Relaxed surfaces of HfZrTe2Ru2 (P-4m2)

Miller indices refer to the conventional cell with roughly a = 4.4 Å, c = 6.3 Å. A slab's termination, or an adsorbate's site, needn't be the most stable one. Unless it was free, the lattice is the bulk crystal's, which may come from another functional.

A (100) slab (4 Hf, 8 Ru, 8 Te and 4 Zr atoms), relaxed in r2SCAN with the first 12 atoms held:
24
Lattice="4.4389 0 0 0 6.2763 0 0 0 30.536" pbc="T T F"
Hf 0 0 11.939
Ru 2.219 1.559 11.939
Te 0 3.138 11.939
Te 2.219 0 14.158
Zr 2.219 3.138 14.158
Ru 0 4.717 14.158
Hf 0 0 16.378
Ru 2.219 1.559 16.378
Te 0 3.138 16.378
Te 2.219 0 18.597
Zr 2.219 3.138 18.597
Ru 0 4.717 18.597
Te 0 3.292 7.302
Hf 0 0.055 7.643
Ru 2.219 1.536 7.681
Zr 2.219 3.094 9.658
Ru 0 4.764 9.729
Te 2.219 6.244 9.761
Ru 2.219 1.606 20.814
Te 0 3.105 20.782
Hf 0 6.245 20.861
Ru 0 4.696 22.835
Zr 2.219 3.212 22.915
Te 2.219 0.143 23.221

A (112) slab (5 Hf, 10 Ru, 10 Te and 5 Zr atoms), relaxed in r2SCAN:
30
Lattice="6.2775 0 0 0 8.8769 0 0 0 23.8904" pbc="T T F"
Te 6.162 2.227 7.322
Te 6.145 6.647 7.311
Zr 3.096 2.222 7.622
Ru 1.614 4.445 7.7
Hf 3.1 6.652 7.653
Ru 1.616 8.868 7.697
Ru 4.683 2.226 9.73
Hf 0.054 4.438 9.679
Ru 4.685 6.647 9.726
Zr 0.065 8.874 9.667
Te 3.199 0.003 9.761
Te 3.192 4.433 9.764
Te 0.018 2.218 11.945
Hf 3.147 2.218 11.945
Ru 1.594 4.428 11.938
Te 0.026 6.656 11.945
Zr 3.151 6.656 11.945
Ru 1.594 0.008 11.952
Te 3.192 0.003 14.127
Te 3.199 4.433 14.129
Ru 4.683 2.209 14.161
Zr 0.065 4.438 14.223
Ru 4.685 6.665 14.164
Hf 0.054 8.875 14.211
Ru 1.616 4.444 16.193
Hf 3.1 6.661 16.237
Ru 1.614 8.868 16.19
Zr 3.096 2.213 16.269
Te 6.162 2.208 16.568
Te 6.145 6.665 16.579

A (101) slab (4 Hf, 8 Ru, 8 Te and 4 Zr atoms), relaxed in r2SCAN with the first 12 atoms held:
24
Lattice="4.4389 0 0 0 7.6873 0 0 0 27.6843" pbc="T T F"
Zr 2.219 1.281 11.124
Hf 0 5.124 11.124
Ru 0 2.569 12.036
Ru 2.219 6.397 12.025
Te 2.219 3.843 12.936
Te 0 7.686 12.936
Hf 0 2.561 14.748
Zr 2.219 6.405 14.748
Ru 2.219 3.834 15.649
Ru 0 0.006 15.66
Te 2.219 1.28 16.56
Te 0 5.123 16.56
Zr 2.219 3.846 7.541
Hf 0 7.682 7.555
Ru 2.219 1.273 8.434
Ru 0 5.131 8.44
Te 0 2.565 9.296
Te 2.219 6.401 9.31
Hf 0 0 18.384
Zr 2.219 3.84 18.384
Ru 2.219 1.271 19.228
Ru 0 5.131 19.227
Te 2.219 6.409 20.049
Te 0 2.555 20.064

A (001) slab (4 Hf, 8 Ru, 8 Te and 4 Zr atoms), relaxed in r2SCAN with the first 10 atoms held:
24
Lattice="6.2775 0 0 0 6.2775 0 0 0 27.5525" pbc="T T F"
Te 0 0 12.198
Zr 3.139 0 12.198
Zr 0 3.139 12.198
Te 3.139 3.139 12.198
Ru 4.708 1.569 13.776
Ru 1.569 4.708 13.776
Hf 0 0 15.336
Te 3.139 0 15.336
Te 0 3.139 15.336
Hf 3.139 3.139 15.336
Ru 4.708 1.569 7.878
Te 0.141 3.279 8.929
Te 2.998 6.137 8.929
Hf 6.179 0.099 9.151
Hf 3.237 3.04 9.151
Ru 1.569 1.569 10.658
Ru 4.708 4.708 10.658
Ru 1.569 1.569 16.859
Ru 4.708 4.708 16.859
Zr 0.095 3.234 18.407
Zr 3.043 6.182 18.407
Te 6.141 0.137 18.574
Te 3.276 3.002 18.574
Ru 1.569 4.708 19.652
